Relaxed crystal structures

CaMgBi (Pnma), relaxed in r2SCAN+rVV10:
{"group": "Pnma", "cell": {"a": 7.737, "b": 4.549, "c": 9.718}, "sites": [["Ca", "4c", 0.0459, 0.25, 0.679], ["Mg", "4c", 0.1334, 0.25, 0.0648], ["Bi", "4c", 0.2539, 0.25, 0.3752]]}

CaMgPb (Pnma), relaxed in r2SCAN+rVV10:
{"group": "Pnma", "cell": {"a": 7.892, "b": 4.709, "c": 8.846}, "sites": [["Ca", "4c", 0.0212, 0.25, 0.6827], ["Mg", "4c", 0.1409, 0.25, 0.0611], ["Pb", "4c", 0.2624, 0.25, 0.3824]]}

Ca3Rh2Bi3 (Cmcm), relaxed in PBEsol:
{"group": "Cmcm", "cell": {"a": 4.649, "b": 11.166, "c": 15.319}, "sites": [["Ca", "4c", 0, 0.1477, 0.25], ["Ca", "8f", 0, 0.4238, 0.1106], ["Rh", "8f", 0, 0.2934, 0.6046], ["Bi", "4c", 0, 0.8494, 0.25], ["Bi", "8f", 0, 0.1354, 0.0359]]}

Ca8PbBi5 (I-4), relaxed in r2SCAN+rVV10:
{"group": "I-4", "cell": {"a": 9.657, "c": 9.558}, "sites": [["Ca", "8g", 0.0748, 0.183, 0.3113], ["Ca", "8g", 0.0758, 0.3342, 0.9518], ["Pb", "2a", 0, 0, 0], ["Bi", "2c", 0, 0.5, 0.25], ["Bi", "8g", 0.1328, 0.2516, 0.6329]]}

Ca3Rh2Bi3 (P4/mmm), relaxed in r2SCAN+rVV10:
{"group": "P4/mmm", "cell": {"a": 4.525, "c": 10.324}, "sites": [["Ca", "1a", 0, 0, 0], ["Ca", "2h", 0.5, 0.5, 0.3062], ["Rh", "2e", 0, 0.5, 0.5], ["Bi", "1c", 0.5, 0.5, 0], ["Bi", "2g", 0, 0, 0.3387]]}
